Relaxed point defects in Pt5ZrAl (P4/mmm)

Each is one defect in a periodic cell, named by the atoms that it adds and removes. Nearby atoms may have rearranged, and its site needn't be the most stable one. Unless it was free, the lattice is the bulk crystal's, which may come from another functional.

One Zr vacancy (Al8Pt40Zr7), relaxed in r2SCAN:
55
Lattice="0 -8.0077 7.0914 -8.0077 0 7.0914 -16.0155 -16.0155 14.1828" pbc="T T T"
Pt -2.002 -4.009 5.064
Pt -4.009 -2.002 5.064
Zr -6.006 -6.006 7.091
Pt -8.003 -10.009 9.118
Pt -4.009 -10.009 9.118
Pt -10.009 -8.003 9.118
Pt -6.006 -8.005 9.111
Pt -8.005 -6.006 9.111
Pt -10.009 -4.009 9.118
Al -12.025 -12.025 10.654
Al -7.994 -7.994 10.654
Pt -10.009 -12.016 12.156
Pt -6.006 -12.014 12.163
Pt -12.016 -10.009 12.156
Pt -8.003 -10.01 12.156
Pt -10.01 -8.003 12.156
Pt -6.006 -7.967 12.196
Pt -12.014 -6.006 12.163
Pt -7.967 -6.006 12.196
Pt -15.997 -15.997 14.183
Pt -12.03 -15.997 14.183
Zr -10.037 -14.014 14.183
Pt -15.997 -12.03 14.183
Pt -12.03 -12.03 14.183
Pt -8.011 -12.008 14.183
Zr -14.014 -10.037 14.183
Zr -10.01 -10.01 14.183
Pt -12.008 -8.011 14.183
Pt -16.011 -18.018 16.21
Pt -12.016 -18.018 16.21
Pt -18.018 -16.011 16.21
Pt -14.014 -15.975 16.17
Pt -15.975 -14.014 16.17
Pt -12.053 -14.014 16.17
Pt -14.014 -12.053 16.17
Pt -18.018 -12.016 16.21
Al -16.002 -20.033 17.746
Al -20.033 -16.002 17.746
Al -16.002 -16.002 17.712
Al -12.025 -16.002 17.712
Al -16.002 -12.025 17.712
Al -12.025 -12.025 17.712
Pt -16.011 -18.017 19.247
Pt -18.017 -16.011 19.247
Pt -14.014 -20.06 19.287
Pt -14.014 -16.013 19.254
Pt -20.06 -14.014 19.287
Pt -16.013 -14.014 19.254
Zr -17.99 -22.021 21.274
Pt -20.016 -20.016 21.274
Zr -22.021 -17.99 21.274
Zr -18.017 -18.017 21.274
Pt -16.019 -16.019 21.274
Pt -20.022 -22.021 23.294
Pt -22.021 -20.022 23.294

One Pt vacancy (Al8Pt39Zr8), relaxed in r2SCAN:
55
Lattice="0 -8.0077 7.0914 -8.0077 0 7.0914 -16.0155 -16.0155 14.1828" pbc="T T T"
Al -4.004 -4.004 3.546
Al 0 -4.004 3.546
Al -4.004 0 3.546
Pt -1.999 -4.013 5.073
Pt -4.013 -1.999 5.073
Pt -8.008 -8.008 7.091
Pt -3.983 -8.008 7.091
Zr -6 -6 7.091
Zr -1.966 -6.041 7.091
Pt -8.008 -3.983 7.091
Pt -4.004 -4.004 7.091
Zr -6.041 -1.966 7.091
Pt -8.008 -10.011 9.1
Pt -3.995 -10.007 9.109
Pt -10.011 -8.008 9.1
Pt -6.005 -8.008 9.1
Pt -8.008 -6.005 9.1
Pt -10.007 -3.995 9.109
Al -12.012 -12.012 10.637
Al -8.008 -12.012 10.637
Al -12.012 -8.008 10.637
Al -8.008 -8.008 10.635
Pt -10.007 -12.003 12.165
Pt -6.008 -12.003 12.165
Pt -12.003 -10.007 12.165
Pt -8.008 -9.989 12.179
Pt -9.989 -8.008 12.179
Pt -6.026 -8.008 12.179
Pt -12.003 -6.008 12.165
Pt -8.008 -6.026 12.179
Pt -12.033 -16.015 14.183
Zr -14.049 -14.049 14.183
Zr -10.016 -14.008 14.183
Pt -16.015 -12.033 14.183
Pt -12.012 -12.012 14.183
Zr -14.008 -10.016 14.183
Zr -9.974 -9.974 14.183
Pt -16.015 -17.997 16.186
Pt -12.021 -18.015 16.201
Pt -17.997 -16.015 16.186
Pt -14.034 -16.015 16.186
Pt -16.015 -14.034 16.186
Pt -12.021 -14.016 16.201
Pt -18.015 -12.021 16.201
Pt -14.016 -12.021 16.201
Al -16.015 -16.015 17.731
Pt -14.016 -20.028 19.256
Pt -16.015 -18.018 19.266
Pt -18.018 -16.015 19.266
Pt -14.013 -16.015 19.266
Pt -20.028 -14.016 19.256
Pt -16.015 -14.013 19.266
Zr -18.023 -18.023 21.274
Pt -20.01 -22.024 23.292
Pt -22.024 -20.01 23.292

One Al vacancy (Al7Pt40Zr8), relaxed in r2SCAN:
55
Lattice="0 -8.0077 7.0914 -8.0077 0 7.0914 -16.0155 -16.0155 14.1828" pbc="T T T"
Al -4.004 -4.004 3.546
Pt -1.999 -4.005 5.069
Pt -4.005 -1.999 5.069
Pt -4.004 -8.008 7.091
Zr -6.016 -6.016 7.055
Pt -8.008 -4.004 7.091
Pt -4.004 -4.004 7.091
Pt -8.008 -10.012 9.107
Pt -4.005 -10.007 9.113
Pt -10.012 -8.008 9.107
Pt -6.003 -8.008 9.107
Pt -8.008 -6.003 9.107
Pt -10.007 -4.005 9.113
Al -12.012 -12.012 10.637
Al -8.008 -8.008 10.637
Pt -10.007 -12.011 12.161
Pt -6.008 -12.011 12.161
Pt -12.011 -10.007 12.161
Pt -8.008 -10.012 12.167
Pt -10.012 -8.008 12.167
Pt -6.003 -8.008 12.167
Pt -12.011 -6.008 12.161
Pt -8.008 -6.003 12.167
Zr -10 -14.023 14.147
Zr -14.023 -10 14.147
Pt -16.015 -16.015 14.196
Pt -12.012 -16.015 14.183
Zr -14.023 -14.023 14.219
Pt -16.015 -12.012 14.183
Pt -12.012 -12.012 14.183
Zr -10 -10 14.219
Pt -12.011 -18.015 16.205
Pt -12.011 -14.016 16.205
Pt -18.015 -12.011 16.205
Pt -14.016 -12.011 16.205
Pt -16.015 -17.961 16.252
Pt -17.961 -16.015 16.252
Pt -14.07 -16.015 16.252
Pt -16.015 -14.07 16.252
Al -16.015 -19.998 17.729
Al -19.998 -16.015 17.729
Al -12.033 -16.015 17.729
Al -16.015 -12.033 17.729
Pt -16.015 -17.961 19.205
Pt -17.961 -16.015 19.205
Pt -14.07 -16.015 19.205
Pt -16.015 -14.07 19.205
Pt -14.016 -20.02 19.252
Pt -20.02 -14.016 19.252
Zr -18.008 -18.008 21.238
Zr -18.008 -22.031 21.31
Zr -22.031 -18.008 21.31
Pt -16.015 -16.015 21.261
Pt -20.02 -22.024 23.296
Pt -22.024 -20.02 23.296
